Relaxed surfaces of GeS2 (I41/a)

Miller indices refer to the conventional cell with roughly a = 14.0 Å, c = 11.5 Å. A slab's termination, or an adsorbate's site, needn't be the most stable one. Unless it was free, the lattice is the bulk crystal's, which may come from another functional.

A (110) slab (16 Ge and 32 S atoms), relaxed in r2SCAN:
48
Lattice="11.2091 0 0 -5.6045 9.8342 0 0 0 32.1015" pbc="T T F"
S 8.075 5.233 6.776
S -0.27 7.707 7.339
Ge -1.773 6.308 8.172
S 8.048 1.589 8.546
Ge 8.114 3.816 8.521
S 4.423 1.065 9.249
Ge -0.743 8.724 9.303
S -1.156 4.511 9.357
S 6.207 4.189 9.631
S -2.688 7.731 9.656
Ge 6.323 1.997 9.916
S 1.035 8.066 10.47
S 6.86 1.593 12.04
S 3.24 2.787 12.186
Ge 0.413 8.115 12.61
S -1.515 9.183 12.891
Ge 4.836 1.443 12.961
S 0.203 6.041 13.437
S 2.094 8.779 13.918
Ge 3.315 3.567 14.286
S 3.866 5.722 14.311
Ge 1.904 6.698 14.712
S 4.977 2.283 15.029
S 1.337 3.184 15.232
S 1.337 6.65 16.87
S 4.977 7.551 17.072
Ge 1.904 3.136 17.39
S 3.866 4.112 17.79
Ge 3.315 6.267 17.815
S 2.094 1.055 18.184
S 0.203 3.794 18.665
Ge 4.836 8.391 19.14
S 9.694 0.652 19.211
Ge 0.413 1.72 19.492
S 3.24 7.047 19.915
S -4.349 8.241 20.062
S 1.035 1.768 21.632
Ge 6.323 7.837 22.186
S 8.521 2.103 22.446
S 6.207 5.645 22.471
S -1.156 5.323 22.744
Ge 10.466 1.11 22.799
S 4.423 8.769 22.852
Ge -3.095 6.019 23.58
S -3.162 8.245 23.555
Ge -1.773 3.526 23.929
S -0.27 2.127 24.762
S 8.075 4.601 25.325

A (101) slab (16 Ge and 32 S atoms), relaxed in r2SCAN with the first 23 atoms held:
48
Lattice="11.3191 0 0 -2.775 10.9736 0 0 0 30.8857" pbc="T T F"
S 7.538 9.522 12.035
Ge 10.009 0.706 12.504
S 8.102 1.078 13.619
S 0.113 1.338 14.093
Ge 9.526 1.711 15.208
S 9.222 3.868 15.677
S 6.162 1.78 16.589
S 3.825 9.212 16.767
S 9.595 0.421 17.017
S 6.211 5.404 16.963
S 2.67 5.813 17.208
Ge 7.429 0.19 17.488
Ge 9.876 3.962 17.8
Ge 6.469 3.462 18.019
S -0.832 6.083 18.179
S 0.503 2.986 18.26
Ge 4.521 5.607 18.42
Ge 1.114 5.107 18.64
Ge 3.562 8.878 18.951
S 8.321 3.255 19.231
S 1.395 8.648 19.422
S 4.78 3.665 19.476
S 4.39 10.83 19.673
S 3.872 6.887 7.271
S 3.955 4.953 7.94
S 1.184 2.511 8.072
S 0.489 6.081 8.081
S 0.831 9.648 8.471
S 8.589 9.907 8.537
Ge 1.887 4.519 8.778
S 5.026 10.009 9.141
Ge 4.489 7.832 9.213
Ge 1.012 7.69 9.522
Ge -0.927 9.845 9.849
S 6.464 7.047 9.867
Ge 6.972 9.231 9.911
Ge 0.862 2.19 10.256
S 9.996 1.955 10.659
S 2.883 7.356 10.698
S 1.727 4.117 10.975
S -0.635 7.975 11.014
S 2.089 0.606 11.215
S 4.834 7.29 19.844
S 1.779 5.198 20.759
Ge 1.428 7.354 21.231
S -0.5 7.685 22.273
S 2.77 8.004 22.861
Ge 0.816 8.441 23.958

A (001) slab (16 Ge and 32 S atoms), relaxed in r2SCAN with the first 18 atoms held:
48
Lattice="13.9076 0 0 0 13.9076 0 0 0 25.9458" pbc="T T F"
S 0.727 1.764 10.834
S 13.181 12.144 10.834
Ge 2.24 0.248 11.451
Ge 11.668 13.66 11.451
S 4.289 1.125 11.671
S 9.619 12.782 11.671
S 12.782 4.289 12.555
S 1.125 9.619 12.555
Ge 13.66 2.24 12.774
Ge 0.248 11.668 12.774
S 12.144 0.727 13.391
S 1.764 13.181 13.391
S 1.764 6.227 13.636
S 12.144 7.68 13.636
Ge 0.248 4.714 14.253
Ge 13.66 9.193 14.253
S 1.125 2.665 14.473
S 12.782 11.243 14.473
S 8.11 2.732 7.015
S 5.798 11.175 7.015
Ge 7.39 4.876 7.323
Ge 6.518 9.032 7.323
S 5.199 0.774 8.033
S 8.708 13.134 8.033
Ge 6.719 2.281 8.674
Ge 7.189 11.627 8.674
S 5.88 4.32 8.92
S 8.027 9.588 8.92
S 11.242 1.106 9.736
S 2.665 12.801 9.736
Ge 9.189 0.229 9.958
Ge 4.719 13.679 9.958
S 7.699 1.756 10.6
S 6.209 12.152 10.6
S 9.541 5.859 14.897
S 4.367 8.048 14.897
Ge 11.558 6.611 15.494
Ge 2.349 7.296 15.494
S 13.111 5.164 16.164
S 0.796 8.744 16.164
S 6.4 5.188 16.491
S 7.507 8.719 16.491
Ge 4.986 6.957 16.745
Ge 8.922 6.951 16.745
S 2.952 6.209 17.344
S 10.956 7.699 17.344
S 7.771 5.482 17.991
S 6.136 8.426 17.991
